Relaxed structures from a DFT study of one Hf atom on free-standing monolayer 1H-MoS2 with a vacancy of one Mo and three of its S neighbours (cut from the upper face)

They can include metastable forms and reference structures, such as a clean host or a free molecule. Learned potentials proposed many of the starting structures, and made any amorphous part.

A slab (HfMo26S51), relaxed in r2SCAN+rVV10:
78
Lattice="14.2758 8.2421 0 -14.2758 8.2421 0 0 0 17" pbc="T T F"
S -1.614 15.51 6.804
S 0.036 1.846 6.923
S -3.218 1.857 6.933
S 9.484 7.352 6.944
S -4.801 4.589 7.047
S -1.63 4.599 6.952
S 1.61 4.581 6.977
S 4.744 4.587 7.027
S 7.906 4.583 7.005
S -3.206 7.333 7.029
S -0.013 7.337 7.013
S 3.166 7.346 7.033
S 6.324 7.352 7.027
S -11.116 10.036 7.028
S -7.953 10.074 7.039
S -4.781 10.07 7.026
S -1.599 10.08 7.017
S 1.579 10.089 7.035
S 7.903 10.108 7.043
S -3.174 12.798 6.953
S 0.029 12.857 7.01
S -7.987 4.613 7.087
S -9.607 7.338 7.082
S -6.386 7.328 7.058
S 4.74 10.107 7.058
S 3.123 12.89 7.075
Mo -1.596 2.747 8.443
Mo 11.13 8.234 8.426
Mo 1.579 2.769 8.511
Mo -0.015 5.465 8.53
Mo 9.531 5.52 8.514
Hf 14.146 8.211 8.454
Mo -1.621 13.762 8.469
Mo 4.741 2.76 8.588
Mo -6.372 5.506 8.622
Mo -3.186 5.493 8.576
Mo 3.155 5.505 8.58
Mo 6.336 5.513 8.573
Mo -1.606 8.244 8.571
Mo 1.57 8.249 8.583
Mo -11.158 8.271 8.641
Mo -7.97 8.255 8.611
Mo -4.782 8.25 8.596
Mo 4.746 8.259 8.597
Mo 7.933 8.257 8.567
Mo -6.358 11.003 8.579
Mo -3.186 11.003 8.565
Mo -0.022 11.005 8.572
Mo 3.143 11.016 8.609
Mo 6.323 11.008 8.621
Mo 9.52 10.986 8.578
Mo 1.542 13.77 8.631
Mo -9.586 5.533 8.65
S 11.244 9.983 10.043
S 3.098 1.876 10.133
S -1.569 4.497 10.074
S 1.538 4.546 10.101
S -4.752 4.566 10.149
S 4.752 4.598 10.134
S 7.954 4.617 10.105
S -3.18 7.322 10.137
S -0.023 7.295 10.11
S 3.151 7.332 10.143
S 6.358 7.339 10.136
S 9.618 7.346 10.059
S -7.947 10.102 10.147
S -4.766 10.1 10.137
S -1.605 10.083 10.125
S 1.548 10.085 10.143
S 7.946 10.071 10.147
S -3.16 12.899 10.079
S -0.091 12.888 10.108
S 1.438 15.648 10.143
S -7.965 4.598 10.183
S -6.367 7.347 10.167
S -9.581 7.39 10.196
S 4.731 10.086 10.166
S 3.085 12.843 10.195

A slab (HfMo26S51, net moment 2 μB), relaxed in r2SCAN+rVV10:
78
Lattice="14.2758 8.2421 0 -14.2758 8.2421 0 0 0 17" pbc="T T F"
Hf -1.447 0.835 6.333
S -3.337 1.926 7.171
S -1.593 4.696 7.342
S 9.412 7.274 7.342
S 0.214 1.88 7.421
S 1.676 4.641 7.432
S -3.181 12.712 7.432
S -1.522 15.358 7.42
S -4.809 4.631 7.495
S 4.78 4.581 7.524
S -6.37 7.325 7.549
S -3.189 7.343 7.515
S 6.322 7.332 7.515
S 0.025 7.372 7.494
S 3.202 7.353 7.531
S -11.014 10.044 7.472
S -4.767 10.035 7.531
S -7.912 10.052 7.538
S -1.578 10.053 7.524
S 1.614 10.068 7.538
S 4.747 10.096 7.549
S 7.86 10.091 7.495
S -6.372 12.777 7.494
S 0.071 12.758 7.472
S -7.978 4.606 7.569
S -9.578 7.33 7.556
S 3.139 12.872 7.556
Mo -1.565 2.822 8.742
Mo 11.05 8.186 8.742
Mo 1.68 2.813 8.947
Mo -1.596 13.623 8.947
Mo -4.764 2.75 8.973
Mo -3.154 5.476 9.019
Mo 0.021 5.487 8.971
Mo 7.957 8.235 9.019
Mo -4.742 13.723 8.971
Mo -9.57 5.525 9.121
Mo -6.358 5.499 9.1
Mo 3.192 5.512 9.069
Mo 6.359 5.498 9.069
Mo -7.945 8.24 9.104
Mo -4.766 8.223 9.099
Mo -1.582 8.228 9.069
Mo 1.605 8.242 9.085
Mo -11.154 8.295 9.089
Mo 4.772 8.258 9.099
Mo -9.492 10.988 9.076
Mo -6.335 10.973 9.085
Mo -3.178 10.964 9.069
Mo 0.013 10.968 9.076
Mo 3.167 11.002 9.104
Mo 6.334 10.999 9.1
Mo 1.515 13.754 9.089
S -13.201 7.621 9.867
S -2.966 1.712 10.298
S -1.507 4.444 10.486
S 9.673 7.325 10.486
S 3.093 1.866 10.611
S -4.717 4.52 10.59
S 1.55 4.546 10.574
S 4.777 4.583 10.633
S -3.153 7.272 10.621
S 0.005 7.273 10.594
S 3.186 7.322 10.649
S 6.402 7.336 10.621
S -4.748 10.064 10.649
S -1.581 10.056 10.633
S 8.003 10.067 10.59
S -6.296 12.843 10.594
S -3.163 12.869 10.574
S -0.07 12.872 10.611
S -7.952 4.591 10.663
S -6.355 7.317 10.667
S -9.607 7.391 10.653
S -7.926 10.078 10.652
S 1.585 10.067 10.652
S 4.762 10.087 10.667
S 3.071 12.866 10.652

A slab (HfMo26S51), relaxed in r2SCAN+rVV10:
78
Lattice="14.2758 8.2421 0 -14.2758 8.2421 0 0 0 17" pbc="T T F"
S 0.055 1.85 6.845
S -1.573 15.512 6.843
S -3.2 1.848 6.89
S -1.611 4.583 6.908
S 1.626 4.573 6.923
S 9.5 7.345 6.906
S -3.147 12.788 6.922
S -7.971 4.602 7.044
S -4.785 4.577 7.001
S 4.762 4.572 6.979
S -9.596 7.324 7.04
S -6.372 7.317 7.015
S -3.188 7.321 6.984
S 0.004 7.329 6.966
S 3.182 7.337 6.986
S 6.34 7.342 6.983
S -11.107 10.012 6.983
S -7.937 10.061 6.995
S -4.763 10.059 6.986
S -1.58 10.073 6.979
S 1.594 10.084 6.994
S 4.753 10.102 7.014
S 7.919 10.097 7.001
S -6.346 12.816 6.966
S 0.052 12.852 6.982
S 3.136 12.891 7.039
Hf -0.003 0.002 8.417
Mo -1.57 2.727 8.395
Mo 11.129 8.238 8.393
Mo -4.739 2.736 8.535
Mo 4.754 2.746 8.541
Mo 1.585 2.758 8.454
Mo -3.168 5.479 8.528
Mo 0.004 5.455 8.48
Mo 3.173 5.492 8.53
Mo 6.352 5.502 8.528
Mo -1.589 8.232 8.528
Mo 1.586 8.239 8.537
Mo 7.947 8.246 8.528
Mo -6.342 10.991 8.537
Mo -3.171 10.99 8.53
Mo -0.002 10.993 8.541
Mo -1.595 13.732 8.452
Mo -4.723 13.753 8.479
Mo -9.566 5.523 8.611
Mo -6.355 5.495 8.578
Mo -11.152 8.245 8.602
Mo -7.955 8.245 8.57
Mo -4.765 8.236 8.552
Mo 4.76 8.251 8.552
Mo 3.158 11.009 8.569
Mo 6.339 10.998 8.578
Mo 1.558 13.778 8.6
S -3.015 1.74 10.002
S -1.546 4.481 10.024
S 9.622 7.341 10.022
S -3.147 12.873 10.049
S 3.101 1.861 10.083
S 1.553 4.532 10.05
S -7.945 4.586 10.142
S -4.734 4.558 10.104
S 4.765 4.585 10.087
S 7.968 4.606 10.063
S -6.351 7.335 10.123
S -3.162 7.306 10.092
S -0.004 7.281 10.064
S 3.167 7.318 10.095
S 6.367 7.327 10.091
S -7.936 10.091 10.103
S -4.754 10.083 10.096
S -1.588 10.065 10.087
S 1.568 10.069 10.103
S 4.747 10.075 10.122
S 7.961 10.062 10.104
S -0.061 12.867 10.081
S -12.808 7.395 10.157
S -9.564 7.377 10.157
S 3.104 12.836 10.155

A slab (HfMo26S51), relaxed in r2SCAN+rVV10:
78
Lattice="14.2758 8.2421 0 -14.2758 8.2421 0 0 0 17" pbc="T T F"
S -0.001 1.897 6.796
S -12.649 7.308 6.923
S 12.647 7.308 6.923
S -3.209 1.859 6.967
S 3.207 1.859 6.967
S -1.611 4.607 6.985
S 1.609 4.607 6.985
S -9.471 7.342 6.996
S 9.469 7.342 6.996
S -3.183 12.776 6.998
S -0.001 12.773 6.973
S 3.181 12.776 6.998
S -4.766 4.576 7.083
S 4.764 4.576 7.083
S 7.918 4.571 7.079
S -6.332 7.325 7.094
S -3.175 7.334 7.09
S 3.173 7.335 7.09
S 6.33 7.325 7.095
S -0.001 7.35 7.068
S -7.929 10.081 7.089
S -4.764 10.064 7.095
S -1.581 10.07 7.088
S 1.579 10.07 7.088
S 4.762 10.064 7.095
S 7.927 10.08 7.089
S 6.356 12.813 7.079
Hf -0.001 0.104 8.399
Mo -1.544 2.734 8.452
Mo 1.542 2.734 8.452
Mo -11.1 8.241 8.474
Mo 11.097 8.241 8.474
Mo -1.592 13.739 8.471
Mo 1.59 13.739 8.471
Mo -4.732 2.736 8.621
Mo 4.73 2.736 8.621
Mo -9.549 5.515 8.578
Mo -6.344 5.491 8.645
Mo -3.163 5.481 8.619
Mo -0.001 5.466 8.563
Mo 3.161 5.481 8.619
Mo 6.342 5.491 8.645
Mo 9.547 5.515 8.578
Mo -7.938 8.239 8.631
Mo -1.584 8.242 8.644
Mo 1.581 8.241 8.644
Mo 7.936 8.239 8.632
Mo -6.346 10.99 8.648
Mo -3.17 10.998 8.632
Mo -0.001 11.016 8.627
Mo 3.168 10.998 8.632
Mo 6.344 10.99 8.648
Mo -4.755 8.239 8.657
Mo 4.753 8.239 8.657
S -2.983 1.735 10.074
S 2.981 1.735 10.074
S -1.531 4.471 10.105
S 1.529 4.471 10.105
S -9.612 7.343 10.121
S 9.61 7.343 10.121
S -3.113 12.9 10.12
S 3.111 12.9 10.12
S -0.001 13.018 10.086
S -7.972 4.603 10.175
S -4.736 4.557 10.187
S 4.733 4.557 10.187
S 7.97 4.603 10.175
S -6.359 7.323 10.203
S -3.158 7.301 10.199
S -0.001 7.276 10.17
S 3.156 7.301 10.199
S 6.356 7.323 10.203
S -7.962 10.07 10.19
S -4.75 10.086 10.204
S -1.578 10.095 10.191
S 1.576 10.095 10.191
S 4.748 10.086 10.204
S 7.96 10.07 10.19
